Relaxed structures from a DFT study of Ru at the Σ13 (510)[001] symmetric tilt grain boundary in fcc Cu

They can include metastable forms and reference structures, such as a clean host or a free molecule. Learned potentials proposed many of the starting structures, and made any amorphous part.

A periodic cell (203 Cu and 1 Ru atoms), relaxed in r2SCAN with the first 36 atoms held:
204
Lattice="10.727 0 0 0 9.1162 0 0 0 24.288" pbc="T T T"
Cu 2.682 0.606 0
Cu 6.257 0.606 0
Cu 9.833 0.606 0
Cu 0.894 4.289 0
Cu 4.47 4.289 0
Cu 8.045 4.289 0
Cu 2.682 6.128 0
Cu 6.257 6.128 0
Cu 9.833 6.128 0
Cu 0.894 7.963 0
Cu 4.47 7.963 0
Cu 8.045 7.963 0
Cu 2.682 2.718 1.156
Cu 6.257 2.718 1.156
Cu 9.833 2.718 1.156
Cu 0.894 0.916 1.518
Cu 4.47 0.916 1.518
Cu 8.045 0.916 1.518
Cu 2.682 8.123 1.769
Cu 6.257 8.123 1.769
Cu 9.833 8.123 1.769
Cu 0.894 6.397 1.901
Cu 4.47 6.397 1.901
Cu 8.045 6.397 1.901
Cu 0.894 6.397 22.387
Cu 4.47 6.397 22.387
Cu 8.045 6.397 22.387
Cu 2.682 8.123 22.519
Cu 6.257 8.123 22.519
Cu 9.833 8.123 22.519
Cu 0.894 0.916 22.77
Cu 4.47 0.916 22.77
Cu 8.045 0.916 22.77
Cu 2.682 2.718 23.132
Cu 6.257 2.718 23.132
Cu 9.833 2.718 23.132
Cu 2.683 4.812 2.245
Cu 6.256 4.811 2.243
Cu 9.835 4.811 2.243
Cu 0.895 3.08 2.744
Cu 4.471 3.078 2.744
Cu 8.046 3.081 2.742
Cu 2.683 1.21 3.155
Cu 6.259 1.212 3.151
Cu 9.834 1.212 3.151
Cu 0.897 8.514 3.488
Cu 4.469 8.514 3.488
Cu 8.047 8.51 3.479
Cu 2.683 6.787 3.812
Cu 6.257 6.786 3.807
Cu 9.837 6.785 3.807
Cu 0.896 5.116 4.111
Cu 4.471 5.115 4.11
Cu 8.047 5.116 4.108
Cu 2.683 3.38 4.442
Cu 6.26 3.38 4.444
Cu 9.835 3.381 4.444
Cu 0.893 1.585 4.822
Cu 4.476 1.585 4.82
Cu 8.049 1.585 4.821
Cu 2.683 8.912 5.219
Cu 6.269 8.911 5.204
Cu 9.829 8.91 5.206
Cu 0.899 7.153 5.592
Cu 4.472 7.152 5.591
Cu 8.049 7.157 5.588
Cu 2.685 5.411 5.926
Cu 6.261 5.418 5.919
Cu 9.837 5.42 5.919
Cu 0.892 3.692 6.218
Cu 4.479 3.691 6.218
Cu 8.05 3.691 6.216
Cu 2.686 1.966 6.534
Cu 6.271 1.953 6.547
Cu 9.829 1.953 6.548
Cu 0.878 0.193 6.918
Cu 4.495 0.193 6.917
Cu 8.05 0.194 6.931
Cu 2.689 7.511 7.321
Cu 6.259 7.523 7.315
Cu 9.841 7.524 7.314
Cu 0.9 5.721 7.7
Cu 4.472 5.719 7.7
Cu 8.05 5.742 7.683
Cu 2.686 3.982 8.04
Cu 6.28 4.004 8.03
Cu 9.821 4.005 8.03
Cu 0.862 2.341 8.339
Cu 4.511 2.342 8.337
Cu 8.053 2.322 8.34
Ru 2.688 0.61 8.677
Cu 6.268 0.594 8.659
Cu 9.835 0.59 8.66
Cu 0.895 7.883 9.007
Cu 4.482 7.883 9.006
Cu 8.051 7.897 8.991
Cu 2.687 6.016 9.419
Cu 6.271 6.038 9.394
Cu 9.828 6.039 9.394
Cu 0.888 4.302 9.903
Cu 4.486 4.301 9.903
Cu 8.05 4.309 9.9
Cu 2.686 2.726 10.263
Cu 6.277 2.721 10.256
Cu 9.825 2.721 10.256
Cu 0.87 0.998 10.407
Cu 4.507 0.999 10.405
Cu 8.052 0.985 10.383
Cu 6.271 8.198 10.634
Cu 9.832 8.197 10.636
Cu 2.689 8.154 10.678
Cu 0.872 6.385 11
Cu 4.502 6.383 11.001
Cu 8.05 6.395 11
Cu 2.691 1.149 12.147
Cu 2.687 4.817 12.071
Cu 6.277 1.152 12.163
Cu 9.826 1.151 12.165
Cu 0.892 2.989 12.16
Cu 4.485 2.99 12.159
Cu 8.052 2.987 12.157
Cu 6.27 4.82 12.18
Cu 9.831 4.822 12.179
Cu 0.89 8.503 12.158
Cu 4.488 8.503 12.157
Cu 8.051 8.505 12.161
Cu 0.918 6.393 13.309
Cu 4.461 6.394 13.309
Cu 8.052 6.395 13.313
Cu 2.69 8.198 13.668
Cu 6.266 8.195 13.677
Cu 9.839 8.193 13.676
Cu 0.904 0.993 13.918
Cu 4.476 0.993 13.919
Cu 8.052 0.987 13.936
Cu 2.69 2.721 14.044
Cu 6.266 2.717 14.061
Cu 9.84 2.716 14.062
Cu 0.903 4.304 14.403
Cu 4.478 4.304 14.402
Cu 8.055 4.303 14.4
Cu 2.689 6.035 14.911
Cu 6.26 6.031 14.897
Cu 9.845 6.031 14.896
Cu 0.901 7.902 15.307
Cu 4.476 7.902 15.307
Cu 8.052 7.898 15.308
Cu 2.688 0.601 15.635
Cu 6.259 0.598 15.642
Cu 9.845 0.598 15.641
Cu 0.9 2.326 15.961
Cu 4.476 2.326 15.961
Cu 8.052 2.327 15.966
Cu 2.688 3.992 16.262
Cu 6.264 3.995 16.268
Cu 9.839 3.996 16.267
Cu 0.899 5.732 16.603
Cu 4.476 5.732 16.603
Cu 8.051 5.731 16.6
Cu 2.687 7.529 16.975
Cu 6.263 7.525 16.975
Cu 9.839 7.525 16.975
Cu 0.901 0.201 17.365
Cu 4.472 0.201 17.366
Cu 8.051 0.199 17.362
Cu 2.686 1.952 17.743
Cu 6.261 1.952 17.746
Cu 9.837 1.952 17.745
Cu 0.898 3.692 18.074
Cu 4.473 3.692 18.074
Cu 8.049 3.692 18.076
Cu 2.686 5.421 18.367
Cu 6.261 5.421 18.37
Cu 9.837 5.422 18.37
Cu 0.897 7.16 18.7
Cu 4.473 7.16 18.7
Cu 8.048 7.159 18.7
Cu 2.684 8.911 19.082
Cu 6.261 8.912 19.079
Cu 9.836 8.912 19.078
Cu 0.896 1.587 19.467
Cu 4.471 1.588 19.469
Cu 8.047 1.586 19.468
Cu 2.684 3.381 19.842
Cu 6.26 3.382 19.843
Cu 9.836 3.382 19.843
Cu 0.895 5.118 20.18
Cu 4.47 5.118 20.18
Cu 8.047 5.118 20.179
Cu 2.683 6.785 20.482
Cu 6.258 6.785 20.482
Cu 9.835 6.786 20.482
Cu 0.894 8.514 20.804
Cu 4.472 8.515 20.803
Cu 8.046 8.514 20.804
Cu 2.682 1.212 21.137
Cu 6.258 1.213 21.136
Cu 9.835 1.213 21.136
Cu 0.894 3.08 21.544
Cu 4.47 3.08 21.544
Cu 8.046 3.08 21.543
Cu 2.68 4.81 22.046
Cu 6.257 4.81 22.046
Cu 9.831 4.81 22.047

A periodic cell (204 Cu and 1 Ru atoms, net moment 0.8 μB), relaxed in r2SCAN with the first 36 atoms held:
205
Lattice="10.727 0 0 0 9.1162 0 0 0 24.288" pbc="T T T"
Cu 2.682 0.606 0
Cu 6.257 0.606 0
Cu 9.833 0.606 0
Cu 0.894 4.289 0
Cu 4.47 4.289 0
Cu 8.045 4.289 0
Cu 2.682 6.128 0
Cu 6.257 6.128 0
Cu 9.833 6.128 0
Cu 0.894 7.963 0
Cu 4.47 7.963 0
Cu 8.045 7.963 0
Cu 2.682 2.718 1.156
Cu 6.257 2.718 1.156
Cu 9.833 2.718 1.156
Cu 0.894 0.916 1.518
Cu 4.47 0.916 1.518
Cu 8.045 0.916 1.518
Cu 2.682 8.123 1.769
Cu 6.257 8.123 1.769
Cu 9.833 8.123 1.769
Cu 0.894 6.397 1.901
Cu 4.47 6.397 1.901
Cu 8.045 6.397 1.901
Cu 0.894 6.397 22.387
Cu 4.47 6.397 22.387
Cu 8.045 6.397 22.387
Cu 2.682 8.123 22.519
Cu 6.257 8.123 22.519
Cu 9.833 8.123 22.519
Cu 0.894 0.916 22.77
Cu 4.47 0.916 22.77
Cu 8.045 0.916 22.77
Cu 2.682 2.718 23.132
Cu 6.257 2.718 23.132
Cu 9.833 2.718 23.132
Cu 2.682 4.814 2.233
Cu 6.257 4.811 2.238
Cu 9.834 4.812 2.237
Cu 0.896 3.084 2.735
Cu 4.469 3.084 2.735
Cu 8.046 3.082 2.738
Cu 6.255 1.213 3.144
Cu 9.837 1.213 3.144
Cu 2.683 1.211 3.15
Cu 0.9 8.512 3.485
Cu 4.466 8.512 3.484
Cu 8.047 8.511 3.477
Cu 2.682 6.785 3.809
Cu 6.252 6.783 3.803
Cu 9.841 6.783 3.803
Cu 0.901 5.116 4.103
Cu 4.465 5.116 4.102
Cu 8.047 5.115 4.104
Cu 2.683 3.389 4.431
Cu 6.255 3.383 4.434
Cu 9.84 3.383 4.434
Cu 0.899 1.593 4.809
Cu 4.469 1.591 4.81
Cu 8.048 1.585 4.801
Cu 2.685 8.91 5.218
Cu 6.256 8.911 5.19
Cu 9.841 8.91 5.191
Cu 0.91 7.148 5.594
Cu 4.46 7.148 5.591
Cu 8.049 7.153 5.565
Cu 2.684 5.413 5.931
Cu 6.244 5.414 5.909
Cu 9.854 5.413 5.911
Cu 0.901 3.7 6.215
Cu 4.47 3.699 6.213
Cu 8.05 3.682 6.194
Cu 2.686 1.98 6.516
Cu 6.263 1.951 6.52
Cu 9.836 1.952 6.521
Cu 0.894 0.196 6.901
Cu 4.479 0.194 6.902
Cu 8.05 0.194 6.894
Cu 6.26 7.521 7.276
Cu 9.839 7.52 7.278
Cu 2.688 7.505 7.351
Cu 8.05 5.713 7.623
Cu 0.92 5.721 7.734
Cu 4.453 5.72 7.724
Cu 6.264 3.982 8.015
Cu 9.838 3.983 8.018
Cu 2.687 4.002 8.059
Cu 0.887 2.323 8.303
Cu 4.491 2.323 8.301
Cu 8.052 2.315 8.308
Cu 2.689 0.643 8.562
Cu 6.272 0.589 8.615
Cu 9.832 0.591 8.616
Cu 8.051 7.888 8.944
Cu 0.873 7.897 8.965
Cu 4.505 7.891 8.971
Cu 6.319 6.034 9.312
Cu 9.774 6.033 9.322
Cu 2.696 6.021 9.555
Cu 0.889 4.252 9.929
Cu 4.492 4.253 9.925
Cu 8.048 4.292 9.884
Cu 2.693 2.655 10.195
Cu 6.304 2.675 10.217
Cu 9.801 2.678 10.216
Cu 8.054 0.945 10.345
Cu 4.514 0.987 10.348
Cu 0.867 0.99 10.35
Cu 2.688 8.395 10.472
Cu 6.285 8.208 10.602
Cu 9.821 8.207 10.6
Cu 4.699 6.349 10.978
Cu 0.692 6.361 10.956
Cu 8.036 6.386 10.981
Cu 6.3 1.091 12.148
Cu 9.81 1.095 12.146
Cu 0.768 2.883 12.146
Cu 4.621 2.883 12.144
Cu 8.052 2.897 12.145
Ru 2.695 4.446 12.143
Cu 9.74 4.743 12.101
Cu 2.686 6.802 12.143
Cu 0.919 8.502 12.149
Cu 4.46 8.501 12.147
Cu 8.056 8.474 12.148
Cu 2.692 1.193 12.15
Cu 6.367 4.751 12.173
Cu 0.673 6.348 13.312
Cu 4.681 6.362 13.333
Cu 8.076 6.385 13.31
Cu 6.288 8.202 13.691
Cu 9.824 8.21 13.696
Cu 2.693 8.387 13.823
Cu 0.87 0.986 13.946
Cu 4.516 0.986 13.945
Cu 8.055 0.945 13.95
Cu 2.691 2.656 14.101
Cu 6.308 2.68 14.073
Cu 9.806 2.677 14.072
Cu 0.891 4.253 14.364
Cu 4.492 4.253 14.359
Cu 8.062 4.293 14.405
Cu 2.68 6.02 14.737
Cu 6.331 6.028 14.964
Cu 9.788 6.035 14.984
Cu 0.875 7.89 15.323
Cu 4.508 7.894 15.326
Cu 8.055 7.887 15.347
Cu 2.691 0.64 15.729
Cu 6.275 0.589 15.675
Cu 9.834 0.59 15.678
Cu 0.889 2.323 15.991
Cu 4.491 2.325 15.989
Cu 8.054 2.316 15.983
Cu 2.691 4.003 16.236
Cu 6.267 3.982 16.273
Cu 9.842 3.98 16.275
Cu 0.924 5.719 16.567
Cu 4.457 5.72 16.556
Cu 8.053 5.713 16.668
Cu 2.69 7.504 16.939
Cu 6.265 7.518 17.01
Cu 9.843 7.522 17.016
Cu 0.896 0.194 17.39
Cu 4.482 0.194 17.39
Cu 8.051 0.195 17.396
Cu 9.838 1.95 17.772
Cu 2.688 1.979 17.774
Cu 6.264 1.951 17.77
Cu 0.903 3.698 18.079
Cu 4.473 3.699 18.078
Cu 8.051 3.68 18.096
Cu 2.69 5.414 18.359
Cu 6.246 5.413 18.377
Cu 9.855 5.413 18.378
Cu 0.912 7.148 18.698
Cu 4.463 7.147 18.695
Cu 8.049 7.154 18.724
Cu 2.686 8.908 19.072
Cu 6.258 8.908 19.099
Cu 9.841 8.909 19.1
Cu 0.899 1.591 19.482
Cu 4.471 1.591 19.481
Cu 8.048 1.583 19.491
Cu 2.685 3.388 19.859
Cu 6.256 3.383 19.854
Cu 9.84 3.382 19.855
Cu 0.902 5.116 20.187
Cu 4.467 5.116 20.188
Cu 8.047 5.116 20.183
Cu 2.685 6.784 20.48
Cu 6.254 6.781 20.486
Cu 9.841 6.781 20.486
Cu 0.901 8.511 20.805
Cu 4.466 8.511 20.804
Cu 8.047 8.51 20.813
Cu 2.683 1.209 21.139
Cu 6.255 1.212 21.145
Cu 9.837 1.212 21.145
Cu 8.045 3.082 21.549
Cu 0.896 3.083 21.553
Cu 4.469 3.083 21.554
Cu 2.681 4.814 22.056
Cu 6.257 4.811 22.052
Cu 9.832 4.811 22.051

A periodic cell (203 Cu and 1 Ru atoms), relaxed in r2SCAN with the first 36 atoms held:
204
Lattice="10.727 0 0 0 9.1162 0 0 0 24.288" pbc="T T T"
Cu 2.682 0.606 0
Cu 6.257 0.606 0
Cu 9.833 0.606 0
Cu 0.894 4.289 0
Cu 4.47 4.289 0
Cu 8.045 4.289 0
Cu 2.682 6.128 0
Cu 6.257 6.128 0
Cu 9.833 6.128 0
Cu 0.894 7.963 0
Cu 4.47 7.963 0
Cu 8.045 7.963 0
Cu 2.682 2.718 1.156
Cu 6.257 2.718 1.156
Cu 9.833 2.718 1.156
Cu 0.894 0.916 1.518
Cu 4.47 0.916 1.518
Cu 8.045 0.916 1.518
Cu 2.682 8.123 1.769
Cu 6.257 8.123 1.769
Cu 9.833 8.123 1.769
Cu 0.894 6.397 1.901
Cu 4.47 6.397 1.901
Cu 8.045 6.397 1.901
Cu 0.894 6.397 22.387
Cu 4.47 6.397 22.387
Cu 8.045 6.397 22.387
Cu 2.682 8.123 22.519
Cu 6.257 8.123 22.519
Cu 9.833 8.123 22.519
Cu 0.894 0.916 22.77
Cu 4.47 0.916 22.77
Cu 8.045 0.916 22.77
Cu 2.682 2.718 23.132
Cu 6.257 2.718 23.132
Cu 9.833 2.718 23.132
Cu 2.682 4.81 2.243
Cu 6.258 4.811 2.24
Cu 9.835 4.81 2.242
Cu 0.895 3.079 2.743
Cu 4.47 3.08 2.741
Cu 8.047 3.081 2.74
Cu 2.682 1.213 3.149
Cu 6.259 1.213 3.149
Cu 9.835 1.213 3.15
Cu 0.895 8.514 3.486
Cu 4.471 8.513 3.483
Cu 8.048 8.513 3.483
Cu 2.681 6.785 3.806
Cu 6.259 6.785 3.805
Cu 9.837 6.785 3.806
Cu 0.896 5.117 4.105
Cu 4.472 5.116 4.106
Cu 8.049 5.116 4.106
Cu 2.683 3.381 4.441
Cu 6.26 3.382 4.438
Cu 9.836 3.381 4.441
Cu 0.897 1.583 4.822
Cu 4.472 1.587 4.816
Cu 8.049 1.587 4.817
Cu 2.685 8.913 5.207
Cu 6.261 8.914 5.202
Cu 9.838 8.913 5.208
Cu 0.898 7.154 5.589
Cu 4.466 7.156 5.583
Cu 8.057 7.155 5.583
Cu 2.686 5.419 5.919
Cu 6.263 5.417 5.913
Cu 9.838 5.419 5.92
Cu 0.899 3.697 6.206
Cu 4.475 3.69 6.21
Cu 8.05 3.691 6.211
Cu 2.688 1.954 6.539
Cu 6.263 1.956 6.539
Cu 9.836 1.955 6.54
Cu 0.899 0.187 6.927
Cu 4.477 0.2 6.915
Cu 8.05 0.199 6.916
Cu 2.683 7.528 7.316
Cu 6.265 7.52 7.284
Cu 9.843 7.526 7.319
Cu 0.9 5.731 7.693
Cu 4.478 5.728 7.683
Cu 8.052 5.728 7.687
Cu 2.696 3.992 8.025
Cu 6.264 3.996 8.024
Cu 9.834 3.994 8.025
Cu 0.901 2.323 8.297
Cu 4.482 2.327 8.326
Cu 8.048 2.327 8.326
Cu 2.696 0.607 8.637
Cu 6.265 0.599 8.64
Cu 9.834 0.605 8.638
Cu 0.901 7.898 9.014
Cu 4.506 7.895 8.958
Cu 8.026 7.895 8.96
Cu 2.698 6.027 9.387
Cu 6.263 6.037 9.385
Cu 9.835 6.027 9.395
Cu 0.901 4.265 9.856
Cu 4.487 4.304 9.896
Cu 8.045 4.305 9.898
Cu 2.704 2.72 10.244
Cu 6.266 2.712 10.235
Cu 9.826 2.718 10.242
Cu 0.903 1.023 10.343
Cu 4.489 0.99 10.366
Cu 8.043 0.988 10.366
Cu 2.744 8.204 10.574
Cu 6.265 8.201 10.622
Cu 9.788 8.205 10.576
Cu 0.911 6.322 10.971
Cu 4.482 6.396 10.985
Cu 8.042 6.4 10.982
Cu 2.7 1.145 12.148
Cu 6.266 1.148 12.146
Cu 9.832 1.144 12.148
Cu 0.903 2.984 12.146
Cu 4.492 2.974 12.146
Cu 8.041 2.972 12.146
Cu 6.267 4.823 12.117
Cu 9.815 4.796 12.106
Cu 4.483 8.506 12.146
Cu 8.048 8.506 12.147
Cu 2.715 4.796 12.155
Ru 0.904 8.453 12.154
Cu 0.895 6.309 13.314
Cu 4.495 6.395 13.304
Cu 8.043 6.392 13.302
Cu 2.75 8.2 13.721
Cu 6.266 8.2 13.671
Cu 9.783 8.198 13.721
Cu 4.49 0.987 13.928
Cu 8.041 0.988 13.927
Cu 0.902 1.029 13.951
Cu 2.708 2.72 14.048
Cu 9.825 2.722 14.046
Cu 6.265 2.712 14.053
Cu 0.904 4.259 14.438
Cu 4.489 4.304 14.393
Cu 8.043 4.303 14.395
Cu 2.698 6.022 14.894
Cu 6.268 6.037 14.912
Cu 9.831 6.023 14.902
Cu 0.902 7.899 15.27
Cu 4.508 7.893 15.333
Cu 8.023 7.892 15.333
Cu 2.696 0.606 15.651
Cu 6.265 0.598 15.651
Cu 9.834 0.605 15.652
Cu 0.901 2.321 15.996
Cu 4.482 2.327 15.964
Cu 8.048 2.327 15.965
Cu 2.696 3.99 16.268
Cu 6.264 3.994 16.267
Cu 9.835 3.99 16.268
Cu 0.902 5.732 16.596
Cu 4.476 5.728 16.607
Cu 8.052 5.726 16.608
Cu 2.684 7.526 16.968
Cu 6.265 7.52 17.007
Cu 9.845 7.526 16.969
Cu 0.9 0.185 17.362
Cu 4.476 0.2 17.373
Cu 8.051 0.199 17.374
Cu 2.689 1.952 17.751
Cu 6.263 1.953 17.752
Cu 9.836 1.953 17.752
Cu 0.899 3.696 18.086
Cu 4.475 3.689 18.081
Cu 8.049 3.689 18.082
Cu 2.687 5.419 18.369
Cu 6.262 5.417 18.375
Cu 9.839 5.419 18.369
Cu 0.898 7.154 18.701
Cu 4.466 7.157 18.706
Cu 8.057 7.156 18.707
Cu 2.684 8.911 19.081
Cu 6.261 8.912 19.088
Cu 9.838 8.911 19.082
Cu 0.896 1.582 19.468
Cu 4.471 1.585 19.474
Cu 8.048 1.585 19.474
Cu 2.684 3.38 19.848
Cu 9.836 3.38 19.847
Cu 6.26 3.381 19.85
Cu 0.895 5.117 20.183
Cu 4.471 5.116 20.182
Cu 8.047 5.117 20.183
Cu 2.682 6.783 20.484
Cu 6.26 6.784 20.484
Cu 9.838 6.784 20.484
Cu 0.896 8.512 20.805
Cu 4.471 8.512 20.806
Cu 8.047 8.513 20.807
Cu 2.682 1.211 21.139
Cu 6.258 1.213 21.139
Cu 9.835 1.212 21.139
Cu 0.894 3.079 21.545
Cu 4.47 3.08 21.546
Cu 8.046 3.081 21.547
Cu 2.68 4.81 22.047
Cu 9.832 4.81 22.047
Cu 6.257 4.81 22.05

A slab (203 Cu and 1 Ru atoms), relaxed in r2SCAN with the first 36 atoms held:
204
Lattice="10.727 0 0 0 9.1162 0 0 0 36.42" pbc="T T F"
Cu 0.897 6.409 17.013
Cu 4.473 6.409 17.013
Cu 8.048 6.409 17.013
Cu 2.685 8.138 17.146
Cu 6.261 8.138 17.146
Cu 9.836 8.138 17.146
Cu 0.897 0.931 17.391
Cu 4.473 0.931 17.391
Cu 8.048 0.931 17.391
Cu 2.685 2.721 17.74
Cu 6.261 2.721 17.74
Cu 9.836 2.721 17.74
Cu 2.685 0.624 18.911
Cu 6.261 0.624 18.911
Cu 9.836 0.624 18.911
Cu 0.897 4.307 18.859
Cu 4.473 4.307 18.859
Cu 8.048 4.307 18.859
Cu 2.685 6.146 18.915
Cu 6.261 6.146 18.915
Cu 9.836 6.146 18.915
Cu 0.897 7.982 18.912
Cu 4.473 7.982 18.912
Cu 8.048 7.982 18.912
Cu 2.685 2.747 20.052
Cu 6.261 2.747 20.052
Cu 9.836 2.747 20.052
Cu 0.897 0.942 20.418
Cu 4.473 0.942 20.418
Cu 8.048 0.942 20.418
Cu 2.685 8.139 20.676
Cu 6.261 8.139 20.676
Cu 9.836 8.139 20.676
Cu 0.897 6.412 20.809
Cu 4.473 6.412 20.809
Cu 8.048 6.412 20.809
Cu 0.903 8.667 6.486
Cu 4.479 8.668 6.486
Cu 8.055 8.667 6.486
Cu 2.691 1.254 6.796
Cu 6.267 1.254 6.796
Cu 9.842 1.253 6.797
Cu 0.903 2.987 7.111
Cu 4.479 2.987 7.111
Cu 8.055 2.987 7.111
Cu 2.691 4.728 7.429
Cu 6.267 4.728 7.429
Cu 9.842 4.728 7.429
Cu 0.903 6.477 7.715
Cu 4.479 6.477 7.715
Cu 8.054 6.477 7.714
Cu 2.691 8.204 8.064
Cu 6.266 8.204 8.064
Cu 9.842 8.204 8.064
Cu 0.903 0.898 8.486
Cu 4.479 0.899 8.485
Cu 8.054 0.899 8.485
Cu 2.691 2.662 8.822
Cu 6.267 2.661 8.822
Cu 9.843 2.662 8.822
Cu 0.904 4.414 9.138
Cu 4.479 4.413 9.139
Cu 8.055 4.413 9.139
Cu 2.692 6.15 9.474
Cu 6.267 6.15 9.475
Cu 9.843 6.15 9.474
Cu 0.904 7.896 9.841
Cu 4.479 7.897 9.841
Cu 8.055 7.896 9.841
Cu 2.692 0.539 10.214
Cu 6.267 0.539 10.215
Cu 9.843 0.538 10.214
Cu 0.904 2.304 10.575
Cu 4.479 2.303 10.575
Cu 8.055 2.303 10.575
Cu 2.692 4.048 10.914
Cu 6.268 4.048 10.914
Cu 9.843 4.048 10.914
Cu 0.903 5.785 11.241
Cu 4.479 5.785 11.241
Cu 8.054 5.785 11.241
Cu 2.691 7.535 11.583
Cu 6.266 7.535 11.583
Cu 9.842 7.535 11.583
Cu 0.902 0.185 11.956
Cu 4.478 0.185 11.957
Cu 8.053 0.185 11.957
Cu 2.69 1.948 12.334
Cu 6.265 1.948 12.334
Cu 9.84 1.948 12.333
Cu 0.901 3.702 12.685
Cu 4.477 3.702 12.684
Cu 8.052 3.702 12.684
Cu 2.689 5.444 13.007
Cu 6.264 5.443 13.008
Cu 9.84 5.444 13.007
Cu 0.9 7.179 13.333
Cu 4.476 7.179 13.334
Cu 8.052 7.179 13.334
Cu 2.688 8.923 13.687
Cu 6.263 8.923 13.689
Cu 9.839 8.923 13.686
Cu 0.9 1.591 14.065
Cu 4.476 1.591 14.066
Cu 8.051 1.591 14.066
Cu 2.688 3.385 14.446
Cu 6.263 3.385 14.448
Cu 9.839 3.385 14.446
Cu 0.899 5.127 14.799
Cu 4.475 5.127 14.799
Cu 8.051 5.127 14.799
Cu 2.687 6.803 15.113
Cu 6.262 6.802 15.113
Cu 9.838 6.803 15.113
Cu 0.898 8.53 15.427
Cu 4.473 8.531 15.427
Cu 8.051 8.531 15.427
Cu 2.686 1.22 15.745
Cu 6.262 1.22 15.746
Cu 9.838 1.22 15.745
Cu 0.898 3.086 16.151
Cu 4.473 3.086 16.152
Cu 8.05 3.086 16.152
Cu 2.684 4.819 16.665
Cu 6.26 4.819 16.667
Cu 9.836 4.819 16.665
Cu 2.684 4.828 21.161
Cu 6.26 4.826 21.164
Cu 9.836 4.828 21.162
Cu 0.898 3.097 21.655
Cu 4.473 3.095 21.655
Cu 8.05 3.095 21.656
Cu 2.684 1.236 22.054
Cu 6.261 1.239 22.052
Cu 9.837 1.237 22.054
Cu 0.897 8.538 22.387
Cu 4.472 8.542 22.382
Cu 8.051 8.541 22.382
Cu 2.683 6.81 22.717
Cu 6.261 6.806 22.709
Cu 9.838 6.809 22.718
Cu 0.898 5.132 23.025
Cu 4.471 5.132 23.021
Cu 8.051 5.131 23.021
Cu 2.687 3.394 23.361
Cu 6.261 3.393 23.361
Cu 9.838 3.395 23.36
Cu 0.898 1.604 23.739
Cu 4.473 1.602 23.738
Cu 8.052 1.603 23.737
Cu 2.686 8.94 24.115
Cu 6.263 8.94 24.107
Cu 9.839 8.94 24.116
Cu 0.9 7.188 24.493
Cu 4.48 7.187 24.477
Cu 8.047 7.187 24.478
Cu 2.687 5.442 24.825
Cu 6.264 5.444 24.819
Cu 9.841 5.441 24.825
Cu 0.9 3.703 25.14
Cu 4.477 3.709 25.134
Cu 8.051 3.711 25.134
Cu 2.692 1.973 25.477
Cu 6.264 1.967 25.469
Cu 9.837 1.972 25.477
Cu 0.9 0.218 25.848
Cu 4.479 0.207 25.843
Cu 8.048 0.206 25.844
Cu 2.706 7.546 26.218
Cu 6.264 7.548 26.217
Cu 9.824 7.545 26.218
Cu 0.902 5.775 26.59
Cu 4.476 5.793 26.585
Cu 8.053 5.794 26.584
Cu 2.693 4.057 26.929
Cu 6.264 4.06 26.916
Cu 9.835 4.056 26.93
Cu 4.484 2.33 27.25
Cu 8.043 2.329 27.25
Cu 0.901 2.333 27.261
Cu 2.704 0.585 27.589
Cu 6.263 0.572 27.577
Cu 9.822 0.585 27.588
Cu 4.484 7.919 27.942
Cu 8.043 7.919 27.942
Ru 0.901 7.909 28.007
Cu 6.264 6.101 28.349
Cu 2.706 6.085 28.389
Cu 9.821 6.088 28.389
Cu 0.899 4.368 28.712
Cu 4.493 4.371 28.699
Cu 8.035 4.37 28.698
Cu 6.264 2.63 28.972
Cu 2.699 2.653 28.974
Cu 9.828 2.651 28.974
Cu 0.9 0.947 29.316
Cu 4.487 0.908 29.297
Cu 8.04 0.906 29.295
Cu 6.263 8.289 29.629
Cu 2.739 8.282 29.662
Cu 9.788 8.283 29.662
Cu 4.513 6.567 29.944
Cu 8.014 6.567 29.945
Cu 0.9 6.539 30.014
